Relaxed crystal structures

Ca2Ir9B6 (P6/mmm), relaxed in r2SCAN:
{"group": "P6/mmm", "cell": {"a": 5.638, "c": 8.53}, "sites": [["Ca", "2e", 0, 0, 0.2025], ["Ir", "3f", 0.5, 0, 0], ["Ir", "6i", 0.5, 0, 0.3356], ["B", "4h", "1/3", "2/3", 0.1677], ["B", "2d", "1/3", "2/3", 0.5]]}

Ca2Ir6Pt3B6 (P6/mmm), relaxed in r2SCAN:
{"group": "P6/mmm", "cell": {"a": 5.723, "c": 8.462}, "sites": [["Ca", "2e", 0, 0, 0.2184], ["Pt", "3f", 0.5, 0, 0], ["Ir", "6i", 0.5, 0, 0.3348], ["B", "4h", "1/3", "2/3", 0.1739], ["B", "2d", "1/3", "2/3", 0.5]]}

CaPt6B3 (P-6m2), relaxed in r2SCAN:
{"group": "P-6m2", "cell": {"a": 5.67, "c": 5.6}, "sites": [["Ca", "1a", 0, 0, 0], ["Pt", "6n", 0.5011, 0.4989, 0.2506], ["B", "1c", "1/3", "2/3", 0], ["B", "1d", "1/3", "2/3", 0.5], ["B", "1f", "2/3", "1/3", 0.5]]}

CaPt6C3 (P-6m2), relaxed in r2SCAN:
{"group": "P-6m2", "cell": {"a": 5.764, "c": 5.395}, "sites": [["Ca", "1a", 0, 0, 0], ["Pt", "6n", 0.5009, 0.4991, 0.252], ["C", "1c", "1/3", "2/3", 0], ["C", "1d", "1/3", "2/3", 0.5], ["C", "1f", "2/3", "1/3", 0.5]]}

Ca2Pt9B5 (P3m1), relaxed in r2SCAN:
{"group": "P3m1", "cell": {"a": 5.816, "c": 8.323}, "sites": [["Ca", "1a", 0, 0, 0.185], ["Ca", "1a", 0, 0, 0.7653], ["Pt", "3d", 0.5007, 0.4993, -0.0277], ["Pt", "3d", 0.5012, 0.4988, 0.3062], ["Pt", "3d", 0.4996, 0.5004, 0.637], ["B", "1b", "1/3", "2/3", 0.1391], ["B", "1b", "1/3", "2/3", 0.4605], ["B", "1b", "1/3", "2/3", 0.816], ["B", "1c", "2/3", "1/3", 0.4667], ["B", "1c", "2/3", "1/3", 0.8107]]}

Ca2Pd9B5 (P3m1), relaxed in r2SCAN:
{"group": "P3m1", "cell": {"a": 5.759, "c": 8.366}, "sites": [["Ca", "1a", 0, 0, 0.185], ["Ca", "1a", 0, 0, 0.7592], ["Pd", "3d", 0.4992, 0.5008, 0.9669], ["Pd", "3d", 0.4998, 0.5002, 0.3051], ["Pd", "3d", 0.5, 0.5, 0.633], ["B", "1b", "1/3", "2/3", 0.1358], ["B", "1b", "1/3", "2/3", 0.4602], ["B", "1b", "1/3", "2/3", 0.8098], ["B", "1c", "2/3", "1/3", 0.4609], ["B", "1c", "2/3", "1/3", 0.8103]]}

CaPd6B3 (P-6m2), relaxed in r2SCAN:
{"group": "P-6m2", "cell": {"a": 5.662, "c": 5.567}, "sites": [["Ca", "1a", 0, 0, 0], ["Pd", "6n", 0.5003, 0.4997, 0.2528], ["B", "1c", "1/3", "2/3", 0], ["B", "1d", "1/3", "2/3", 0.5], ["B", "1f", "2/3", "1/3", 0.5]]}

Ca2Ir3Pt6B5 (P3m1), relaxed in r2SCAN:
{"group": "P3m1", "cell": {"a": 5.682, "c": 8.452}, "sites": [["Ca", "1a", 0, 0, 0.18], ["Ca", "1a", 0, 0, 0.7598], ["Pt", "3d", 0.501, 0.499, 0.9793], ["Pt", "3d", 0.5012, 0.4988, 0.3122], ["Ir", "3d", 0.4997, 0.5003, 0.6427], ["B", "1b", "1/3", "2/3", 0.1457], ["B", "1b", "1/3", "2/3", 0.4754], ["B", "1b", "1/3", "2/3", 0.8144], ["B", "1c", "2/3", "1/3", 0.4804], ["B", "1c", "2/3", "1/3", 0.8092]]}

Ca2Ir2Pt7B5 (Cm), relaxed in r2SCAN:
{"group": "Cm", "cell": {"a": 9.745, "b": 5.789, "c": 8.444, "beta": 90.03}, "sites": [["Ca", "2a", 0, 0, 0.182], ["Ca", "2a", 0.0014, 0, 0.7657], ["Pt", "2a", 0.5024, 0, 0.9782], ["Pt", "4b", 0.25, 0.2504, 0.9785], ["Pt", "2a", 0.502, 0, 0.3117], ["Pt", "4b", 0.2496, 0.2509, 0.3114], ["Pt", "2a", 0.5019, 0, 0.6414], ["Ir", "4b", 0.2519, 0.2494, 0.6424], ["B", "2a", 0.3346, 0, 0.1448], ["B", "2a", 0.3287, 0, 0.4714], ["B", "2a", 0.3297, 0, 0.8165], ["B", "2a", 0.6758, 0, 0.4761], ["B", "2a", 0.6754, 0, 0.8119]]}

Ca2Pt9B4 (P-6m2), relaxed in r2SCAN:
{"group": "P-6m2", "cell": {"a": 5.635, "c": 8.456}, "sites": [["Ca", "2g", 0, 0, 0.2018], ["Pt", "3j", 0.5064, 0.4936, 0], ["Pt", "6n", 0.5002, 0.4998, 0.3341], ["B", "2h", "1/3", "2/3", 0.1501], ["B", "1d", "1/3", "2/3", 0.5], ["B", "1f", "2/3", "1/3", 0.5]]}
